Relaxed structures from a DFT study of Mo substituting for Si at the coincidence interface of tetragonal MoSi2(110) with β-Si3N4(0001)

They can include metastable forms and reference structures, such as a clean host or a free molecule. Learned potentials proposed many of the starting structures, and made any amorphous part.

A slab (Mo19N32Si59), relaxed in r2SCAN with the first 23 atoms held:
110
Lattice="6.7653 3.9183 0 -6.7868 3.9183 0 0 0 36.77" pbc="T T F"
N -0.237 2.461 15.292
N -4.623 2.764 15.269
Si 3.913 4.116 15.349
N -2.154 6.42 15.278
Si 1.504 2.248 15.356
Si 1.093 5.274 15.412
N 2.167 3.876 15.477
N 2.047 1.276 16.677
Si -4.085 3.576 16.692
N 4.467 5.071 16.654
Si -1.153 2.476 16.771
N -2.33 3.887 16.775
N 0.05 5.395 16.824
Si -1.728 5.633 16.766
Si 1.743 1.267 18.424
Si 4.189 4.919 18.395
Si -0.14 4.968 18.615
Si -2.494 3.752 18.793
Mo 1.912 6.416 18.927
Mo -0.333 2.449 19.139
Si 2.005 3.74 19.099
Si 6.443 3.812 19.066
Mo -2.563 6.351 19.054
Mo -0.101 0.296 6.25
N 2.282 3.866 6.502
Si 1.557 2.177 6.626
Si 4.141 4.111 6.622
N -5.072 2.934 6.765
N -1.637 6.637 6.791
N -0.206 2.131 6.858
Si 1.388 5.227 7.021
N -2.362 3.891 7.925
Si -1.347 2.456 8.131
Si -4.15 3.72 8.059
Si -1.562 5.497 8.069
N 2.092 1.458 8.174
N 4.306 5.011 8.168
N 0.162 5.064 8.198
N -4.644 2.853 9.547
N -2.053 6.362 9.542
Si 1.456 2.256 9.577
N -0.323 2.411 9.572
N 2.189 3.866 9.585
Si 3.947 4.048 9.574
Si 1.147 5.279 9.654
N 1.933 1.388 11.019
Si -1.304 2.431 11.013
Si -4.118 3.693 10.993
N -2.352 3.869 10.972
N 4.441 4.902 11.017
Si -1.63 5.49 11
N 0.135 5.306 11.056
N -0.31 2.428 12.447
N -4.622 2.834 12.434
N -2.113 6.359 12.437
Si 1.455 2.25 12.465
N 2.172 3.871 12.493
Si 3.937 4.059 12.461
Si 1.125 5.3 12.503
N 1.958 1.382 13.89
Si -1.289 2.446 13.897
Si -4.11 3.679 13.873
N -2.347 3.876 13.925
N 4.437 4.929 13.881
N 0.122 5.31 13.934
Si -1.639 5.503 13.89
Si -3.726 3.095 21.124
Si 5.299 3.09 21.208
Si -3.716 5.696 21.215
Si 0.8 5.723 21.205
Mo 0.809 0.475 21.287
Si -1.465 1.789 21.257
Si 0.808 3.096 21.255
Mo -1.459 4.401 21.27
Mo 3.051 4.418 21.291
Si 1.935 1.136 23.5
Mo -0.322 2.443 23.522
Mo 4.19 2.446 23.516
Si -2.576 3.758 23.46
Si 1.943 3.759 23.476
Si 6.46 3.754 23.472
Si -0.342 5.051 23.481
Si 4.182 5.056 23.509
Mo 1.928 6.365 23.508
Mo -1.458 4.41 25.749
Si 0.802 5.714 25.749
Mo 0.816 0.479 25.753
Si -1.441 1.796 25.756
Si 3.075 1.792 25.757
Si -3.714 3.095 25.756
Si 0.802 3.096 25.78
Si 5.321 3.096 25.764
Mo 3.067 4.406 25.761
Si 1.923 1.135 28.043
Mo -0.291 2.462 27.954
Si 1.966 3.768 28.039
Si -0.339 5.04 28.041
Si 4.197 5.061 28.047
Mo -2.588 6.339 27.997
Mo 1.909 6.375 27.994
Si -2.565 3.718 28.057
Si 6.433 3.782 28.058
Mo 0.738 0.498 30.197
Si 0.847 3.119 30.216
Mo -1.481 4.329 30.196
Mo 3.112 4.431 30.184
Si 3.071 1.798 30.253
Si -3.824 3.147 30.287
Si 0.808 5.705 30.251
Si -1.473 6.889 30.287

A slab (Mo19N32Si59, net moment 2 μB), relaxed in r2SCAN with the first 23 atoms held:
110
Lattice="6.7653 3.9183 0 -6.7868 3.9183 0 0 0 36.77" pbc="T T F"
N -0.237 2.461 15.292
N -4.623 2.764 15.269
Si 3.913 4.116 15.349
N -2.154 6.42 15.278
Si 1.504 2.248 15.356
Si 1.093 5.274 15.412
N 2.167 3.876 15.477
N 2.047 1.276 16.677
Si -4.085 3.576 16.692
N 4.467 5.071 16.654
Si -1.153 2.476 16.771
N -2.33 3.887 16.775
N 0.05 5.395 16.824
Si -1.728 5.633 16.766
Si 1.743 1.267 18.424
Si 4.189 4.919 18.395
Si -0.14 4.968 18.615
Si -2.494 3.752 18.793
Mo 1.912 6.416 18.927
Mo -0.333 2.449 19.139
Si 2.005 3.74 19.099
Si 6.443 3.812 19.066
Mo -2.563 6.351 19.054
Mo -0.138 0.325 6.145
N 2.28 3.862 6.507
Si 1.532 2.184 6.638
Si 4.127 4.084 6.654
N -0.22 2.16 6.84
N -5.012 2.921 6.75
N -1.683 6.598 6.755
Si 1.4 5.24 7.018
N -2.365 3.895 7.941
Si -1.35 2.463 8.126
Si -4.152 3.715 8.053
Si -1.568 5.501 8.057
N 2.073 1.452 8.171
N 4.315 5.005 8.175
N 0.164 5.082 8.191
N -2.053 6.362 9.543
Si 1.453 2.256 9.575
N -0.325 2.412 9.571
N -4.645 2.854 9.553
N 2.187 3.867 9.586
Si 3.946 4.046 9.578
Si 1.144 5.283 9.65
N 1.933 1.389 11.019
Si -1.305 2.432 11.011
Si -4.119 3.693 10.992
N -2.353 3.869 10.98
N 4.44 4.902 11.021
Si -1.631 5.489 10.997
N 0.134 5.305 11.056
N -0.31 2.428 12.448
N -4.623 2.835 12.436
N -2.113 6.359 12.438
Si 1.455 2.25 12.463
N 2.172 3.872 12.498
Si 3.937 4.058 12.462
Si 1.125 5.3 12.501
N 1.957 1.383 13.892
Si -1.289 2.446 13.894
Si -4.11 3.68 13.871
N -2.347 3.876 13.93
N 4.437 4.929 13.884
N 0.122 5.31 13.936
Si -1.639 5.503 13.888
Si -3.726 3.095 21.124
Si 5.299 3.09 21.208
Si -3.716 5.695 21.214
Si 0.8 5.722 21.204
Mo 0.81 0.475 21.288
Si -1.465 1.789 21.256
Si 0.808 3.096 21.255
Mo -1.458 4.401 21.27
Mo 3.051 4.418 21.292
Si 1.936 1.136 23.5
Mo -0.322 2.443 23.522
Mo 4.191 2.445 23.516
Si -2.576 3.757 23.46
Si 1.943 3.759 23.475
Si 6.46 3.753 23.472
Si -0.341 5.051 23.481
Si 4.182 5.056 23.509
Mo 1.928 6.365 23.508
Mo -1.458 4.409 25.749
Si 0.803 5.714 25.749
Mo 0.816 0.479 25.752
Si -1.441 1.796 25.755
Si 3.075 1.791 25.757
Si -3.714 3.095 25.756
Si 0.802 3.096 25.779
Si 5.321 3.095 25.764
Mo 3.067 4.406 25.761
Si 1.923 1.135 28.043
Mo -0.291 2.461 27.954
Si 1.966 3.768 28.038
Si -0.339 5.04 28.041
Si 4.197 5.061 28.047
Mo -2.587 6.339 27.997
Mo 1.909 6.375 27.994
Si -2.565 3.718 28.057
Si 6.433 3.782 28.058
Mo 0.738 0.497 30.197
Si 0.847 3.119 30.215
Mo -1.481 4.329 30.196
Mo 3.113 4.431 30.184
Si 3.071 1.798 30.253
Si -3.824 3.147 30.287
Si 0.808 5.705 30.251
Si -1.473 6.889 30.287
